Relaxed structures from a DFT study of these cases:
- an O vacancy with added 2 H near the interface of amorphous Al2O3 on amorphous InGaZnO4
- an O vacancy near the interface of amorphous Al2O3 on amorphous InGaZnO4

They can include metastable forms and reference structures, such as a clean host or a free molecule. Learned potentials proposed many of the starting structures, and made any amorphous part.

A periodic cell (Al52Ga20H2In20O157Zn20, charge +2), relaxed in r2SCAN:
271
Lattice="11 0 0 0 11 0 0 0 25.6374" pbc="T T T"
O 7.571 9.474 0.219
O 0.286 9.903 0.225
Ga 8.31 3.74 0.297
In 2.587 3.951 0.487
Zn 6.951 0.25 0.678
Zn 3.552 0.543 0.677
O 5.704 7.18 0.653
In 9.41 9.084 1.045
Ga 5.702 5.295 1.064
O 8.972 5.323 1.072
In 3.583 7.509 1.079
O 1.4 7.708 1.133
O 5.842 3.224 1.16
In 10.95 6.135 1.151
O 3.85 5.378 1.337
O 3.097 2.204 1.648
O 9.099 2.661 1.602
Zn 0.008 2.897 1.627
O 3.337 9.824 1.609
O 0.415 0.966 1.728
Zn 1.458 9.635 1.833
O 0.932 4.49 2.185
O 5.829 0.295 2.361
O 9.646 7.541 2.539
O 8.783 10.602 2.457
Ga 5.779 2.129 2.565
O 6.403 5.571 2.856
Zn 8.448 5.816 2.918
Ga 10.358 0.314 3.064
O 4.287 7.715 3.1
Ga 2.846 2.041 3.442
Zn 8.849 2.898 3.491
O 0.395 9.742 3.497
In 4.259 9.902 3.498
O 7.144 2.126 3.825
O 1.053 6.738 3.76
O 4.596 2.714 3.897
Zn 4.972 4.724 3.935
Ga 1.346 4.896 3.977
Ga 10.723 7.999 3.981
In 7.357 10.939 4.116
O 2.923 0.402 4.224
O 9.358 4.572 4.247
O 1.635 3.036 4.35
Zn 2.872 7.155 4.303
In 6.029 7.348 4.279
O 10.097 1.479 4.472
O 6.001 9.418 4.5
O 3.212 5.218 4.596
O 7.916 6.936 5.01
Zn 1.58 10.218 5.033
O 2.955 8.876 5.156
Ga 5.768 2.473 5.474
O 6.169 4.298 5.52
O 8.729 10.069 5.474
Zn 0.144 2.952 5.625
O 10.646 8.17 5.792
O 0.864 4.915 5.941
In 8.279 5.029 5.936
O 6.648 0.959 5.97
O 5.066 6.881 6.138
In 9.745 0.553 6.445
In 2.822 4.097 6.41
O 4.205 2.402 6.612
In 8.636 8.262 6.583
Zn 0.29 6.565 6.717
O 0.794 10.779 6.731
In 3.897 8.355 6.944
Zn 2.803 0.962 7.044
O 9.776 2.624 7.034
O 1.554 2.513 7.135
Zn 5.673 5.418 7.315
O 4.182 10.47 7.346
O 9.391 6.346 7.377
O 1.746 7.72 7.617
In 6.375 10.881 7.689
O 7.447 4.425 7.772
O 7.057 8.887 7.861
Ga 0.795 9.316 7.87
O 4.037 4.556 8.114
O 8.465 0.447 8.16
In 8.108 2.571 8.503
Ga 4.448 2.717 8.55
O 6.103 1.878 8.692
In 0.259 3.025 8.701
O 10.128 9.106 8.686
Zn 8.519 5.561 8.984
O 4.208 8.386 9.062
O 3.316 1.236 9.172
O 5.989 6.151 9.222
Ga 3.882 10.294 9.245
O 1.959 9.821 9.324
O 9.487 3.865 9.601
Zn 2.282 7.718 9.576
O 10.905 1.239 9.74
In 6.31 8.178 9.678
O 1.694 3.828 9.968
O 5.651 10.453 9.968
In 9.352 10.932 10.007
Zn 1.608 0.527 10.132
Ga 4.688 5.28 10.164
O 8.355 7.063 10.248
Ga 10.002 7.935 10.166
O 4.586 3.41 10.396
O 0.549 7.021 10.409
Zn 6.139 1.382 10.639
O 8.099 1.558 10.622
O 3.215 6.4 10.694
Ga 2.913 2.924 11.107
In 1.35 5.367 11.416
O 9.775 9.384 11.372
In 9.331 2.97 11.583
O 2.19 1.369 11.746
O 3.389 9.319 11.835
O 5.423 5.883 11.937
Zn 7.543 6.189 11.902
Ga 4.224 7.489 11.949
O 5.911 8.419 11.934
Zn 5.083 10.312 12.247
O 5.249 1.255 12.345
O 10.848 4.216 12.281
O 8.02 4.414 12.393
O 2.771 4.146 12.48
O 10.171 1.335 12.808
Ga 0.999 1.243 13.118
Ga 9.789 8.819 13.141
Zn 4.302 4.896 13.22
O 8.32 7.616 13.207
Ga 2.279 9.046 13.314
O 3.23 7.293 13.485
O 0.531 8.108 13.495
Ga 6.707 8.303 13.745
Ga 5.903 2.033 13.843
O 1.478 10.676 13.922
O 7.714 2.205 13.983
Al 0.089 4.027 13.99
O 6.322 10.071 14.005
Al 7.873 4.021 14.095
O 5.758 3.889 14.184
O 1.084 5.423 14.335
O 1.062 2.598 14.366
O 9.502 9.91 14.579
In 9.283 1.02 14.748
O 9.545 3.857 14.844
Al 0.651 7.03 14.91
H 3.306 2.947 15.055
O 7.489 5.463 15.106
O 5.687 7.407 15.135
O 3.132 9.186 15.07
H 5.361 1.2 15.195
O 3.949 5.594 15.216
Al 3.707 7.467 15.308
Al 5.718 5.369 15.442
Al 6.308 10.738 15.607
Al 1.966 10.374 15.67
Al 2.179 5.101 15.809
O 10.136 7.226 15.751
O 2.993 3.373 15.858
O 2.002 6.912 16.078
Al 9.757 8.991 16.125
O 7.825 0.311 16.226
Al 1.192 2.387 16.177
Al 8.52 6.5 16.216
O 8.057 8.316 16.242
O 2.234 0.977 16.277
O 10.438 1.828 16.387
O 0.464 9.619 16.352
O 0.664 4.164 16.524
Al 9.758 3.536 16.711
O 5.507 9.684 16.722
O 5.597 4.334 16.949
Al 6.419 8.094 16.941
O 7.958 2.851 17.191
O 8.991 5.102 17.245
Al 4.027 3.699 17.327
O 4.125 7.611 17.271
O 6.928 6.394 17.409
Al 7.26 4.441 17.635
O 2.728 10.12 17.635
O 2.775 4.989 17.718
Al 7.827 1.188 17.777
Al 4.202 9.28 17.846
O 4.187 2.17 18.079
O 1.483 2.442 18.097
Al 0.969 9.53 18.07
Al 2.604 0.988 18.167
Al 2.742 6.809 18.152
Al 1.073 4.216 18.476
O 10.158 9.047 18.489
O 6.386 0.533 18.592
O 10.248 3.406 18.562
O 1.409 7.912 18.551
O 9.27 0.779 18.742
O 6.736 8.501 18.699
Al 10.837 1.728 18.81
O 0.169 5.7 18.816
O 0.844 0.133 18.853
Al 9.465 5 19.226
Al 7.269 6.824 19.198
Al 10.739 7.383 19.255
O 7.504 4.706 19.37
O 9.001 6.808 19.358
Al 5.093 1.506 19.513
O 4.536 9.306 19.614
Al 9.456 10.245 19.636
O 3.346 0.785 19.85
O 3.465 6.659 19.804
Al 6.356 9.949 19.793
O 1.892 4.172 20.215
O 5.963 6.362 20.32
O 0.445 1.843 20.518
O 6.001 2.776 20.461
O 7.972 10.163 20.495
Al 4.83 7.709 20.688
Al 0.969 0.115 20.758
Al 6.181 4.601 20.789
O 2.068 9.696 20.846
O 5.562 0.326 20.877
O 9.808 4.68 20.948
Al 2.943 5.426 20.951
O 0.119 7.438 20.979
Al 3.758 10.4 20.962
O 10.426 10.308 21.07
Al 1.33 2.999 21.44
O 6.191 8.747 21.42
O 4.371 4.545 21.581
Al 6.604 1.632 21.834
Al 0.072 5.757 21.82
Al 1.666 8.117 21.762
O 3.622 8.176 21.968
O 1.853 6.228 22.085
Al 7.572 9.588 22.13
O 8.272 2.318 22.246
O 7.203 4.844 22.297
Al 8.878 4.172 22.387
O 2.71 2.411 22.454
O 1.009 0.375 22.555
O 0.5 3.974 22.623
O 3.866 10.886 22.758
Al 4.14 3.365 22.896
Al 10.592 10.187 22.879
O 6.972 0.075 22.998
O 9.044 9.049 22.984
O 5.61 2.394 23.12
O 9.806 5.919 23.094
Al 2.475 0.826 23.302
O 0.748 8.784 23.263
O 5.025 6.389 23.597
Al 4.153 7.863 23.613
Al 6.589 5.739 23.708
Al 9.285 7.439 23.768
Al 5.346 10.798 23.751
Al 8.724 1.714 23.871
O 10.001 0.508 24.182
O 9.337 3.527 24.184
O 7.585 7.145 24.194
O 5.368 9.086 24.225
Al 0.124 3.932 24.314
O 4.053 3.468 24.667
O 2.839 8.029 24.753
O 2.16 0.536 24.967
Al 5.715 2.639 25.008
Al 1.054 8.372 25.009
O 6.706 4.59 25.09
O 5.204 0.796 25.228
O 7.513 1.947 25.173
O 1.009 5.149 25.206
O 10.265 7.654 25.238
Al 6.566 8.208 25.198
O 0.593 2.573 25.334
Al 0.45 0.738 25.492

A periodic cell (Al52Ga20H2In20O157Zn20, charge +1, net moment 1 μB), relaxed in r2SCAN:
271
Lattice="11 0 0 0 11 0 0 0 25.6374" pbc="T T T"
O 7.579 9.478 0.203
O 0.296 9.907 0.213
Ga 8.31 3.751 0.299
In 2.584 3.955 0.484
O 5.704 7.178 0.636
Zn 6.975 0.257 0.693
Zn 3.564 0.546 0.686
In 9.418 9.09 1.042
Ga 5.702 5.294 1.063
O 8.969 5.336 1.065
In 3.584 7.514 1.079
O 1.403 7.713 1.122
O 5.841 3.227 1.151
In 10.951 6.141 1.158
O 3.849 5.383 1.317
O 3.096 2.211 1.639
O 9.103 2.671 1.591
Zn 0.012 2.899 1.632
O 3.341 9.818 1.594
O 0.413 0.968 1.721
Zn 1.462 9.637 1.834
O 0.941 4.494 2.17
O 5.822 0.303 2.346
O 8.777 10.621 2.427
O 9.651 7.549 2.53
Ga 5.777 2.136 2.562
O 6.402 5.566 2.844
Zn 8.446 5.829 2.924
Ga 10.354 0.316 3.06
O 4.286 7.711 3.095
Ga 2.84 2.049 3.436
Zn 8.851 2.903 3.488
O 0.391 9.745 3.487
In 4.257 9.9 3.494
O 1.057 6.745 3.735
O 7.147 2.132 3.808
O 4.59 2.719 3.888
Zn 4.974 4.731 3.941
Ga 1.343 4.902 3.971
Ga 10.724 8 3.981
In 7.356 10.948 4.11
O 2.912 0.398 4.189
O 9.371 4.578 4.232
O 1.615 3.038 4.329
Zn 2.873 7.157 4.312
In 6.03 7.349 4.282
O 10.091 1.486 4.457
O 6.007 9.418 4.478
O 3.208 5.219 4.589
O 7.926 6.932 4.992
Zn 1.581 10.223 5.031
O 2.96 8.884 5.151
Ga 5.749 2.48 5.475
O 6.169 4.298 5.514
O 8.737 10.075 5.453
Zn 0.134 2.968 5.619
O 10.654 8.175 5.788
O 6.612 0.951 5.942
O 0.861 4.931 5.925
In 8.291 5.024 5.933
O 5.058 6.883 6.134
In 9.747 0.56 6.438
In 2.812 4.121 6.422
O 4.183 2.414 6.607
In 8.635 8.27 6.578
Zn 0.289 6.571 6.731
O 0.805 10.791 6.731
O 9.758 2.643 7.018
In 3.897 8.363 6.952
Zn 2.773 0.971 7.055
O 1.537 2.533 7.127
Zn 5.678 5.43 7.316
O 9.39 6.351 7.373
O 4.167 10.484 7.358
O 1.752 7.722 7.619
In 6.36 10.891 7.675
O 7.437 4.437 7.769
O 7.037 8.899 7.847
Ga 0.792 9.318 7.865
O 8.448 0.462 8.141
O 4.04 4.566 8.125
In 8.094 2.581 8.499
Ga 4.435 2.72 8.543
O 6.085 1.875 8.676
In 0.242 3.035 8.695
O 10.118 9.103 8.67
Zn 8.513 5.572 8.98
O 4.206 8.4 9.074
O 3.284 1.26 9.177
O 5.992 6.16 9.225
O 1.945 9.831 9.328
Ga 3.863 10.309 9.257
O 9.478 3.881 9.597
Zn 2.284 7.727 9.582
In 6.318 8.191 9.68
O 10.86 1.266 9.771
O 1.698 3.816 9.961
O 5.602 10.482 10.027
In 9.31 10.926 9.998
Zn 1.562 0.532 10.125
Ga 4.691 5.277 10.154
Ga 10.007 7.936 10.156
O 8.358 7.065 10.257
O 4.594 3.402 10.4
O 0.556 7.021 10.407
Zn 6.113 1.421 10.644
O 8.073 1.576 10.621
O 3.219 6.393 10.695
Ga 2.913 2.903 11.097
In 1.353 5.356 11.394
O 9.803 9.381 11.371
In 9.338 2.967 11.563
O 2.178 1.353 11.745
O 3.374 9.305 11.842
O 5.426 5.877 11.94
Zn 7.544 6.178 11.895
Ga 4.221 7.483 11.951
O 5.901 8.417 11.951
Zn 5.082 10.318 12.197
O 10.853 4.21 12.277
O 5.23 1.266 12.366
O 8.029 4.407 12.404
O 2.765 4.127 12.477
O 10.167 1.345 12.828
Ga 0.997 1.234 13.12
Ga 9.789 8.803 13.126
Zn 4.301 4.877 13.201
O 8.317 7.606 13.22
Ga 2.277 9.038 13.321
O 3.236 7.284 13.497
O 0.535 8.1 13.51
Ga 6.7 8.306 13.736
Ga 5.898 2.03 13.858
O 1.472 10.669 13.936
O 7.707 2.204 14.021
Al 0.097 4.015 13.981
O 6.334 10.074 14.013
Al 7.887 4.013 14.102
O 5.747 3.887 14.191
O 1.089 5.407 14.347
O 1.067 2.589 14.375
O 9.505 9.903 14.563
In 9.284 1.012 14.751
O 9.559 3.856 14.852
Al 0.658 7.014 14.913
H 3.31 2.943 15.057
O 7.491 5.444 15.124
O 5.693 7.4 15.147
O 3.123 9.174 15.087
H 5.368 1.197 15.223
O 3.947 5.585 15.227
Al 3.711 7.457 15.31
Al 5.715 5.353 15.435
Al 6.314 10.736 15.612
O 10.14 7.214 15.75
Al 1.957 10.364 15.678
Al 2.184 5.09 15.814
O 2.997 3.361 15.865
O 2.002 6.9 16.092
Al 9.756 8.982 16.09
O 7.837 0.297 16.238
Al 1.194 2.38 16.183
Al 8.524 6.493 16.22
O 2.231 0.967 16.29
O 8.067 8.309 16.253
O 10.442 1.823 16.399
O 0.45 9.616 16.369
O 0.671 4.157 16.539
Al 9.767 3.533 16.715
O 5.511 9.68 16.727
Al 6.421 8.085 16.937
O 5.601 4.33 16.955
O 7.964 2.847 17.197
Al 4.032 3.691 17.331
O 9 5.099 17.253
O 4.129 7.605 17.276
O 6.938 6.39 17.419
Al 7.265 4.439 17.634
O 2.724 10.11 17.646
O 2.781 4.979 17.727
Al 7.834 1.183 17.781
Al 4.202 9.273 17.845
O 4.19 2.162 18.085
O 1.488 2.437 18.106
Al 2.743 6.803 18.148
Al 0.963 9.523 18.086
Al 2.603 0.978 18.174
Al 1.077 4.212 18.48
O 10.174 9.041 18.538
O 6.392 0.53 18.595
O 10.252 3.402 18.569
O 1.414 7.903 18.558
O 6.741 8.498 18.7
O 9.274 0.777 18.753
Al 10.841 1.725 18.813
O 0.173 5.696 18.826
O 0.846 0.132 18.862
Al 9.469 4.994 19.231
Al 7.274 6.824 19.199
Al 10.742 7.379 19.267
O 7.509 4.695 19.372
O 9.005 6.8 19.371
Al 5.096 1.498 19.515
O 4.539 9.301 19.613
Al 9.461 10.247 19.652
O 3.47 6.655 19.803
Al 6.36 9.944 19.793
O 3.349 0.777 19.856
O 1.897 4.17 20.219
O 5.968 6.357 20.317
O 0.448 1.844 20.524
O 6.005 2.768 20.461
O 7.972 10.161 20.501
Al 4.835 7.704 20.686
Al 0.973 0.117 20.766
Al 6.186 4.595 20.784
O 2.065 9.693 20.845
O 5.565 0.319 20.877
Al 2.949 5.423 20.95
O 9.814 4.672 20.953
O 0.122 7.433 20.991
Al 3.76 10.388 20.967
O 10.425 10.322 21.087
Al 1.336 2.998 21.444
O 6.197 8.738 21.418
O 4.376 4.539 21.572
Al 6.608 1.625 21.835
Al 0.08 5.752 21.826
Al 1.668 8.117 21.765
O 3.628 8.186 21.962
O 1.863 6.228 22.085
Al 7.573 9.583 22.134
O 8.274 2.314 22.245
O 7.206 4.842 22.292
O 2.719 2.409 22.45
Al 8.878 4.17 22.388
O 1.02 0.376 22.561
O 0.514 3.979 22.626
O 3.872 10.884 22.759
Al 4.146 3.365 22.893
Al 10.597 10.192 22.89
O 6.973 0.072 22.996
O 9.048 9.049 22.985
O 5.615 2.393 23.116
O 9.808 5.918 23.094
Al 2.486 0.829 23.306
O 0.753 8.786 23.262
O 5.027 6.387 23.569
Al 4.158 7.862 23.608
Al 6.59 5.74 23.703
Al 9.288 7.438 23.768
Al 5.35 10.797 23.756
Al 8.73 1.719 23.874
O 10.006 0.512 24.18
O 9.34 3.529 24.175
O 7.585 7.146 24.184
O 5.374 9.082 24.218
Al 0.125 3.938 24.316
O 4.055 3.47 24.66
O 2.843 8.026 24.742
O 2.171 0.545 24.97
Al 5.717 2.637 25.006
Al 1.059 8.373 25.008
O 6.708 4.59 25.08
O 5.207 0.799 25.224
O 7.516 1.949 25.169
O 1.007 5.16 25.199
O 10.268 7.658 25.233
Al 6.573 8.211 25.195
O 0.597 2.578 25.329
Al 0.46 0.743 25.494

A periodic cell (Al52Ga20H2In20O157Zn20), relaxed in r2SCAN:
271
Lattice="11 0 0 0 11 0 0 0 25.6374" pbc="T T T"
O 7.574 9.482 0.207
O 0.292 9.911 0.219
Ga 8.298 3.763 0.321
In 2.569 3.958 0.501
O 5.691 7.176 0.64
Zn 6.995 0.264 0.735
Zn 3.563 0.548 0.715
Ga 5.688 5.293 1.083
O 8.952 5.35 1.08
In 3.572 7.518 1.1
O 1.391 7.718 1.133
In 9.412 9.095 1.057
O 5.828 3.229 1.162
In 10.939 6.147 1.184
O 3.835 5.388 1.319
O 9.096 2.679 1.6
O 3.331 9.813 1.603
O 0.397 0.969 1.733
O 3.083 2.216 1.653
Zn 0.003 2.901 1.66
Zn 1.452 9.641 1.854
O 0.936 4.499 2.175
O 5.801 0.31 2.352
O 8.755 10.642 2.413
O 9.641 7.558 2.54
Ga 5.759 2.143 2.58
O 6.387 5.561 2.854
Zn 8.431 5.842 2.952
Ga 10.333 0.319 3.075
O 4.269 7.708 3.111
Ga 2.82 2.057 3.453
Zn 8.839 2.909 3.504
O 0.371 9.75 3.497
In 4.239 9.898 3.513
O 1.045 6.751 3.732
O 7.136 2.139 3.812
O 4.569 2.725 3.902
Zn 4.96 4.739 3.968
Ga 1.325 4.907 3.985
Ga 10.711 8.002 3.999
In 7.339 10.957 4.124
O 2.886 0.397 4.183
O 9.371 4.584 4.239
O 1.578 3.039 4.326
Zn 2.86 7.158 4.341
In 6.016 7.349 4.306
O 10.069 1.494 4.462
O 5.997 9.417 4.477
O 3.189 5.219 4.603
O 7.921 6.925 4.991
Zn 1.564 10.227 5.051
O 2.949 8.891 5.167
O 8.729 10.082 5.449
Ga 5.714 2.489 5.498
O 6.155 4.3 5.529
Zn 0.11 2.984 5.632
O 10.646 8.181 5.804
O 6.556 0.942 5.933
O 0.843 4.947 5.932
In 8.292 5.018 5.952
O 5.03 6.885 6.148
In 9.732 0.57 6.452
In 2.788 4.149 6.458
O 4.146 2.432 6.622
In 8.618 8.277 6.588
Zn 0.274 6.581 6.765
O 0.795 10.803 6.751
O 9.724 2.666 7.021
In 3.882 8.375 6.981
Zn 2.73 0.983 7.081
O 1.506 2.553 7.139
Zn 5.671 5.446 7.336
O 9.376 6.356 7.385
O 4.132 10.504 7.389
O 1.743 7.729 7.642
In 6.331 10.902 7.682
O 7.414 4.451 7.787
O 7 8.907 7.841
Ga 0.772 9.322 7.883
O 8.418 0.477 8.143
O 4.03 4.579 8.159
In 8.066 2.594 8.518
Ga 4.41 2.726 8.558
O 6.056 1.877 8.677
In 0.211 3.045 8.709
O 10.096 9.101 8.682
Zn 8.495 5.587 8.996
O 4.19 8.418 9.105
O 3.239 1.292 9.207
O 5.982 6.176 9.247
Ga 3.829 10.33 9.288
O 1.918 9.845 9.354
O 9.456 3.899 9.614
Zn 2.276 7.739 9.611
In 6.317 8.21 9.699
O 10.796 1.296 9.825
O 1.686 3.809 9.971
In 9.248 10.918 10.014
Zn 1.496 0.538 10.142
O 5.543 10.518 10.09
Ga 4.683 5.278 10.161
Ga 10.001 7.941 10.177
O 8.352 7.066 10.289
O 4.591 3.397 10.426
O 0.554 7.026 10.43
O 8.03 1.598 10.641
Zn 6.071 1.456 10.67
O 3.213 6.389 10.718
Ga 2.898 2.883 11.099
In 1.346 5.347 11.396
O 9.822 9.381 11.401
In 9.335 2.962 11.565
O 2.151 1.34 11.762
Zn 7.535 6.168 11.91
O 3.346 9.291 11.87
O 5.421 5.873 11.962
Ga 4.209 7.478 11.975
O 5.878 8.424 11.992
Zn 5.058 10.325 12.193
O 10.847 4.205 12.295
O 5.201 1.273 12.413
O 8.028 4.399 12.437
O 2.748 4.106 12.49
O 10.152 1.355 12.871
Ga 0.983 1.225 13.144
Ga 9.779 8.789 13.142
Zn 4.297 4.849 13.191
O 8.304 7.596 13.257
Ga 2.261 9.026 13.348
O 3.23 7.274 13.529
O 0.527 8.091 13.552
Ga 6.684 8.31 13.753
Ga 5.885 2.024 13.895
Al 0.097 4.004 13.993
O 6.34 10.078 14.05
O 1.459 10.663 13.968
O 7.692 2.204 14.083
Al 7.898 4.006 14.13
O 5.719 3.881 14.217
O 1.064 2.58 14.404
O 1.085 5.394 14.38
O 9.499 9.894 14.583
In 9.275 1.002 14.78
O 9.565 3.856 14.882
Al 0.652 7 14.945
H 3.305 2.947 15.077
O 3.106 9.162 15.123
O 7.481 5.423 15.164
O 5.687 7.391 15.18
H 5.37 1.195 15.277
O 3.934 5.577 15.262
Al 3.706 7.447 15.332
Al 5.698 5.335 15.448
Al 6.311 10.734 15.645
Al 1.941 10.356 15.702
Al 2.181 5.081 15.84
O 10.134 7.203 15.781
O 2.991 3.349 15.892
O 1.992 6.888 16.132
Al 9.746 8.972 16.101
Al 1.19 2.373 16.208
Al 8.517 6.485 16.245
O 7.839 0.284 16.276
O 2.22 0.955 16.322
O 8.063 8.3 16.286
O 10.438 1.817 16.434
O 0.435 9.611 16.403
O 0.669 4.151 16.574
Al 9.766 3.53 16.74
O 5.504 9.675 16.756
O 5.593 4.322 16.981
Al 6.409 8.075 16.956
O 7.961 2.844 17.224
O 8.998 5.095 17.282
O 4.123 7.598 17.303
Al 4.026 3.684 17.356
O 6.934 6.383 17.449
Al 7.26 4.438 17.653
O 2.714 10.102 17.68
Al 7.831 1.181 17.809
O 2.777 4.969 17.759
Al 4.193 9.266 17.866
O 4.182 2.155 18.111
O 1.485 2.431 18.136
Al 0.953 9.517 18.118
Al 2.594 0.97 18.201
Al 2.732 6.797 18.164
Al 1.072 4.207 18.504
O 6.386 0.526 18.619
O 10.246 3.398 18.596
O 1.406 7.897 18.587
O 10.171 9.036 18.582
O 6.734 8.493 18.722
O 9.267 0.776 18.786
Al 10.835 1.722 18.833
O 0.837 0.129 18.889
O 0.167 5.691 18.854
Al 7.269 6.822 19.222
Al 9.461 4.988 19.254
Al 10.734 7.374 19.295
O 7.503 4.685 19.394
O 8.997 6.793 19.401
Al 5.088 1.49 19.54
O 4.533 9.295 19.635
Al 9.455 10.246 19.683
O 3.462 6.653 19.824
Al 6.353 9.938 19.814
O 3.341 0.769 19.884
O 1.889 4.167 20.243
O 5.96 6.35 20.334
O 0.441 1.843 20.548
O 5.998 2.761 20.481
O 7.964 10.158 20.525
Al 4.829 7.698 20.705
Al 0.965 0.118 20.792
Al 6.18 4.588 20.801
O 5.558 0.311 20.898
O 2.051 9.688 20.864
O 9.809 4.666 20.976
Al 2.943 5.421 20.968
O 0.113 7.428 21.017
Al 3.75 10.375 20.993
O 10.416 10.329 21.118
O 6.193 8.729 21.437
Al 1.329 2.997 21.467
O 4.369 4.532 21.584
Al 0.074 5.747 21.85
Al 1.659 8.116 21.787
Al 6.601 1.618 21.857
O 3.622 8.197 21.978
O 1.861 6.229 22.104
Al 7.563 9.58 22.158
O 8.265 2.311 22.265
O 7.197 4.84 22.308
Al 8.867 4.169 22.409
O 2.714 2.407 22.467
O 1.018 0.376 22.585
O 0.513 3.983 22.648
O 3.865 10.882 22.781
Al 4.14 3.363 22.911
Al 10.59 10.194 22.918
O 6.962 0.068 23.015
O 9.041 9.048 23.005
O 5.608 2.392 23.133
O 9.797 5.918 23.111
Al 2.483 0.831 23.331
O 0.747 8.787 23.279
O 5.016 6.385 23.561
Al 4.151 7.862 23.625
Al 6.578 5.74 23.718
Al 9.278 7.437 23.788
Al 5.342 10.796 23.783
Al 8.724 1.725 23.896
O 9.998 0.517 24.196
O 9.332 3.532 24.188
O 7.573 7.147 24.194
O 5.367 9.079 24.231
Al 0.115 3.943 24.337
O 4.045 3.471 24.674
O 2.835 8.023 24.753
O 2.168 0.553 24.993
Al 5.707 2.634 25.026
Al 1.052 8.373 25.026
O 6.698 4.591 25.091
O 5.198 0.802 25.241
O 7.507 1.95 25.186
O 0.992 5.17 25.212
O 10.26 7.66 25.246
Al 6.566 8.213 25.213
O 0.588 2.582 25.343
Al 0.456 0.747 25.515
